Relaxed structures from a DFT study of AlMe2(OiPr) adsorbed on bare bixbyite Y2O3(111)

They can include metastable forms and reference structures, such as a clean host or a free molecule. Learned potentials proposed many of the starting structures, and made any amorphous part.

A slab (AlC5H13O73Y48), relaxed in r2SCAN+rVV10 with the first 40 atoms held:
140
Lattice="14.9658 0 0 -7.4829 12.9608 0 0 0 32" pbc="T T F"
O -0.028 6.558 5
O -1.793 9.699 5
O 1.81 9.658 5.001
O 3.585 6.307 5.317
O -3.818 6.697 5.316
O 0.222 12.912 5.317
O 9.199 3.11 5.449
O 7.665 6.412 5.45
O 10.955 0.029 5.457
O 5.573 3.434 5.451
O 2.027 3.454 5.459
O 9.457 9.473 5.458
Y 7.277 2.026 5.811
Y 9.565 5.29 5.811
Y 5.596 5.64 5.811
Y -0.003 8.639 5.75
Y -1.866 5.791 5.893
Y 3.393 8.45 5.894
Y -1.538 11.675 5.894
Y 11.103 2.109 6.04
Y 3.754 2.286 6.041
Y 1.62 5.535 6.039
Y 7.582 8.562 6.041
Y -3.504 8.785 6.039
Y 1.873 11.597 6.039
Y 0.318 2.337 6.259
Y -5.621 11.512 6.259
Y 5.294 12.068 6.259
O 1.976 0.774 6.368
O 13.301 1.325 6.368
O 7.161 10.857 6.368
O 5.379 0.816 6.641
O 11.563 4.25 6.64
O 5.496 7.889 6.642
O -0.355 4.382 6.806
O 3.86 10.463 6.805
O -3.515 11.072 6.805
O -1.696 7.598 7.076
O 1.743 7.694 7.076
O -0.058 10.624 7.076
O 7.552 2.278 7.978
O 5.683 5.27 7.974
O 9.207 5.399 7.978
O 10.996 1.899 8.213
O 3.626 2.478 8.214
O 7.819 8.575 8.212
O 0.287 2.115 8.441
O 2.009 5.122 8.357
O -4.046 8.649 8.361
O -5.803 11.65 8.441
O 2.032 12.135 8.356
O 5.507 12.159 8.439
Y 2.133 0.877 8.842
Y 5.575 1.333 8.809
Y 13.134 1.413 8.82
Y 11.007 4.165 8.813
Y 5.849 7.455 8.807
Y 7.173 10.668 8.837
Y -0.002 4.338 9.024
Y 7.476 4.315 9.016
Y -3.744 10.79 9.024
Y 3.737 10.8 9.015
Y 9.107 1.177 9.223
Y 3.949 4.473 9.218
Y 1.83 7.228 9.198
Y 9.38 7.297 9.212
Y -2.128 7.743 9.213
Y 0.302 10.924 9.201
O -0.276 6.528 9.588
O 1.976 9.452 9.59
O -1.688 9.943 9.608
O -2.015 3.509 9.683
O 5.445 9.465 9.678
O -3.444 12.94 9.684
O 7.141 0.06 9.82
O 11.323 6.149 9.844
O 3.977 6.73 9.816
O 5.752 3.231 10.055
O 9.278 3.358 10.051
O 7.401 6.354 10.052
O 13.213 0.943 10.955
O 1.687 1.054 10.97
O 7.539 10.971 10.966
O -3.976 10.511 11.242
O 3.617 11.135 11.23
O 0.304 4.266 11.261
O 9.462 0.745 11.396
O 3.385 4.378 11.378
O 9.557 7.833 11.382
O 1.686 7.322 11.596
O -1.968 7.826 11.631
O 0.311 10.734 11.668
Y -0.258 6.337 11.838
Y 2.182 9.531 11.771
Y -1.867 10.065 11.79
Y 7.375 0.067 11.993
Y -1.623 3.051 11.953
Y 11.139 6.438 12.015
Y 3.853 6.521 11.986
Y 5.6 9.997 11.993
Y -3.986 12.815 11.998
Y 11.559 0.181 12.144
Y 1.854 2.864 12.167
Y 9.358 2.997 12.215
Y 5.388 3.34 12.222
Y 7.657 6.608 12.219
Y 9.012 9.924 12.164
Y 7.483 12.951 12.285
O 7.29 2.221 12.58
O 9.369 5.207 12.559
O 5.751 5.516 12.585
O 4.003 8.601 12.572
O -1.983 12.116 12.569
O 3.801 1.943 12.732
O 11.377 2.335 12.707
O -2.099 5.137 12.717
O 7.246 8.682 12.72
O 0 2.071 13.036
O -5.697 11.904 13.04
O 5.664 11.939 13.031
H 2.066 5.248 13.75
H -3.233 7.948 14.117
O -0.284 6.365 14.218
H 2.045 7.752 14.305
Al -1.927 5.595 14.432
H 1.079 4.129 14.731
H 10.594 6.682 14.662
C -3.329 7.029 14.721
C 1.663 5.055 14.758
C 0.773 6.229 15.16
C 1.552 7.529 15.258
H -1.235 3.324 15.435
H 2.505 4.922 15.441
H 0.879 8.351 15.507
C -1.903 4.138 15.737
H 12.066 3.695 15.827
H -3.223 7.381 15.753
H 2.326 7.472 16.026
H 0.344 6 16.144
H -1.606 4.443 16.746

A slab (AlC5H13O73Y48), relaxed in r2SCAN+rVV10 with the first 40 atoms held:
140
Lattice="14.9658 0 0 -7.4829 12.9608 0 0 0 32" pbc="T T F"
O -0.028 6.558 5
O -1.793 9.699 5
O 1.81 9.658 5.001
O 3.585 6.307 5.317
O -3.818 6.697 5.316
O 0.222 12.912 5.317
O 9.199 3.11 5.449
O 7.665 6.412 5.45
O 10.955 0.029 5.457
O 5.573 3.434 5.451
O 2.027 3.454 5.459
O 9.457 9.473 5.458
Y 7.277 2.026 5.811
Y 9.565 5.29 5.811
Y 5.596 5.64 5.811
Y -0.003 8.639 5.75
Y -1.866 5.791 5.893
Y 3.393 8.45 5.894
Y -1.538 11.675 5.894
Y 11.103 2.109 6.04
Y 3.754 2.286 6.041
Y 1.62 5.535 6.039
Y 7.582 8.562 6.041
Y -3.504 8.785 6.039
Y 1.873 11.597 6.039
Y 0.318 2.337 6.259
Y -5.621 11.512 6.259
Y 5.294 12.068 6.259
O 1.976 0.774 6.368
O 13.301 1.325 6.368
O 7.161 10.857 6.368
O 5.379 0.816 6.641
O 11.563 4.25 6.64
O 5.496 7.889 6.642
O -0.355 4.382 6.806
O 3.86 10.463 6.805
O -3.515 11.072 6.805
O -1.696 7.598 7.076
O 1.743 7.694 7.076
O -0.058 10.624 7.076
O 7.551 2.285 7.978
O 5.678 5.277 7.979
O 9.203 5.402 7.976
O 10.996 1.898 8.212
O 3.626 2.483 8.215
O 7.814 8.576 8.214
O 0.291 2.105 8.439
O 2.009 5.127 8.356
O -4.056 8.655 8.359
O -5.799 11.649 8.442
O 2.026 12.136 8.361
O 5.502 12.157 8.441
Y 2.136 0.874 8.823
Y 5.582 1.343 8.813
Y 13.131 1.41 8.837
Y 11.012 4.164 8.807
Y 5.848 7.461 8.809
Y 7.17 10.67 8.837
Y 0.001 4.318 9.014
Y 7.479 4.325 9.016
Y -3.728 10.788 9.025
Y 3.727 10.803 9.024
Y 9.108 1.185 9.211
Y 3.947 4.481 9.224
Y 1.825 7.231 9.2
Y 9.381 7.3 9.225
Y -2.14 7.755 9.198
Y 0.283 10.928 9.213
O -0.287 6.515 9.585
O 1.968 9.445 9.607
O -1.694 9.93 9.586
O -2.012 3.509 9.677
O 5.441 9.469 9.683
O -3.438 12.946 9.688
O 7.14 0.077 9.842
O 11.318 6.147 9.822
O 3.964 6.741 9.821
O 5.749 3.243 10.052
O 9.281 3.369 10.052
O 7.405 6.36 10.058
O 13.208 0.943 10.966
O 1.691 1.041 10.958
O 7.542 10.974 10.964
O 0.35 4.251 11.228
O 3.601 11.143 11.242
O -3.945 10.558 11.262
O 9.48 0.763 11.382
O 3.395 4.389 11.398
O 9.584 7.84 11.392
O -1.977 7.832 11.591
O 0.277 10.754 11.618
O 1.656 7.317 11.66
Y -0.319 6.296 11.767
Y 2.158 9.54 11.791
Y -1.867 10.006 11.835
Y 7.48 0.091 12.013
Y -1.63 3.109 11.993
Y 11.205 6.364 11.995
Y 3.85 6.537 11.993
Y 5.597 10.002 11.997
Y -4.031 12.832 11.963
Y 1.857 2.853 12.145
Y 11.563 0.19 12.163
Y 9.372 3.022 12.218
Y 5.396 3.355 12.216
Y 7.679 6.621 12.225
Y 9.021 9.927 12.154
Y 14.95 0.003 12.284
O 7.302 2.239 12.558
O -2.034 5.19 12.578
O 9.383 5.218 12.584
O 5.759 5.534 12.582
O 3.992 8.617 12.573
O 3.816 1.933 12.708
O 11.374 2.341 12.719
O 7.256 8.696 12.724
O -1.992 12.185 12.743
O 0.019 2.083 13.032
O -5.7 11.919 13.029
O 5.667 11.939 13.039
H 1.075 11.818 14.088
H -2.406 7.348 14.226
H 0.029 8.002 14.152
O -1.708 9.993 14.186
Al -1.622 11.799 14.441
H 8.005 0.454 14.666
C 0.321 12.334 14.708
C -2.588 7.953 15.121
H -3.581 8.405 15.077
C -0.12 8.461 15.139
C -1.527 9.038 15.22
H 0.629 9.247 15.257
H -3.906 12.193 15.533
H 0.588 12.055 15.733
C -2.87 12.427 15.805
H 4.666 0.554 15.916
H 0.053 7.699 15.901
H -2.554 7.28 15.98
H -1.641 9.542 16.191
H -2.695 12.003 16.799

A slab (AlC5H13O73Y48), relaxed in r2SCAN+rVV10 with the first 40 atoms held:
140
Lattice="14.9658 0 0 -7.4829 12.9608 0 0 0 32" pbc="T T F"
O -0.028 6.558 5
O -1.793 9.699 5
O 1.81 9.658 5.001
O 3.585 6.307 5.317
O -3.818 6.697 5.316
O 0.222 12.912 5.317
O 9.199 3.11 5.449
O 7.665 6.412 5.45
O 10.955 0.029 5.457
O 5.573 3.434 5.451
O 2.027 3.454 5.459
O 9.457 9.473 5.458
Y 7.277 2.026 5.811
Y 9.565 5.29 5.811
Y 5.596 5.64 5.811
Y -0.003 8.639 5.75
Y -1.866 5.791 5.893
Y 3.393 8.45 5.894
Y -1.538 11.675 5.894
Y 11.103 2.109 6.04
Y 3.754 2.286 6.041
Y 1.62 5.535 6.039
Y 7.582 8.562 6.041
Y -3.504 8.785 6.039
Y 1.873 11.597 6.039
Y 0.318 2.337 6.259
Y -5.621 11.512 6.259
Y 5.294 12.068 6.259
O 1.976 0.774 6.368
O 13.301 1.325 6.368
O 7.161 10.857 6.368
O 5.379 0.816 6.641
O 11.563 4.25 6.64
O 5.496 7.889 6.642
O -0.355 4.382 6.806
O 3.86 10.463 6.805
O -3.515 11.072 6.805
O -1.696 7.598 7.076
O 1.743 7.694 7.076
O -0.058 10.624 7.076
O 7.554 2.279 7.975
O 5.682 5.276 7.974
O 9.21 5.403 7.973
O 10.994 1.898 8.211
O 3.622 2.483 8.218
O 7.818 8.578 8.211
O 0.283 2.107 8.437
O 2.006 5.126 8.359
O -4.043 8.657 8.357
O -5.806 11.657 8.445
O 2.034 12.134 8.357
O 5.503 12.156 8.439
Y 5.574 1.338 8.809
Y 13.131 1.409 8.82
Y 11.008 4.166 8.803
Y 5.846 7.455 8.812
Y 7.171 10.667 8.827
Y 2.125 0.888 8.87
Y 0.009 4.311 9.023
Y 7.484 4.321 9.005
Y -3.744 10.8 9.018
Y 3.736 10.796 9.016
Y 9.107 1.18 9.223
Y 3.954 4.481 9.216
Y 1.828 7.225 9.207
Y 9.384 7.303 9.215
Y -2.134 7.758 9.203
Y 0.306 10.93 9.201
O -0.295 6.509 9.611
O 1.972 9.443 9.593
O -1.684 9.946 9.598
O -2.018 3.506 9.667
O 5.447 9.465 9.679
O -3.45 12.947 9.684
O 7.138 0.064 9.822
O 11.33 6.159 9.812
O 3.961 6.739 9.824
O 5.767 3.241 10.039
O 7.411 6.357 10.044
O 9.282 3.365 10.05
O 13.232 0.949 10.954
O 1.667 1.075 11.007
O 7.541 10.974 10.957
O 0.336 4.213 11.246
O -3.971 10.522 11.23
O 3.619 11.132 11.228
O 9.468 0.743 11.389
O 3.414 4.383 11.375
O 9.576 7.831 11.379
O 1.654 7.317 11.65
O -1.97 7.859 11.679
O 0.318 10.743 11.665
Y -0.316 6.278 11.792
Y 2.179 9.527 11.774
Y -1.863 10.082 11.779
Y -1.67 3.116 11.939
Y 7.379 0.073 11.995
Y 11.197 6.37 11.985
Y 3.843 6.523 12.02
Y 5.601 9.989 11.993
Y -3.979 12.819 11.989
Y 11.571 0.181 12.131
Y 9.022 9.916 12.144
Y 1.946 2.938 12.224
Y 9.368 3.003 12.217
Y 5.437 3.354 12.202
Y 7.683 6.615 12.212
Y 7.494 12.92 12.24
O -2.066 5.169 12.499
O 7.314 2.225 12.585
O 9.384 5.209 12.571
O 5.773 5.535 12.563
O 4.001 8.607 12.579
O -1.977 12.119 12.577
O 3.883 1.93 12.658
O 11.378 2.325 12.699
O 7.257 8.688 12.715
O -5.698 11.898 13.026
O 5.677 11.938 13.018
O -0.069 2.047 13.159
H 3.848 5.268 14.24
H 2.259 6.143 14.286
O 1.61 3.635 14.409
Al 0.149 2.577 14.855
C 2.989 5.561 14.861
H -1.26 4.782 15.071
H 4.042 3.007 15.257
H 12.677 3.384 15.272
C 2.337 4.306 15.428
C -1.289 3.774 15.497
H 1.511 0.508 15.639
H 3.385 6.205 15.648
H -0.187 0.332 16.038
C 0.637 1.057 16.005
C 3.379 3.384 16.042
H 1.625 4.619 16.207
H 2.903 2.523 16.508
H -1.241 3.879 16.587
H 3.974 3.908 16.794
H 0.835 1.334 17.046
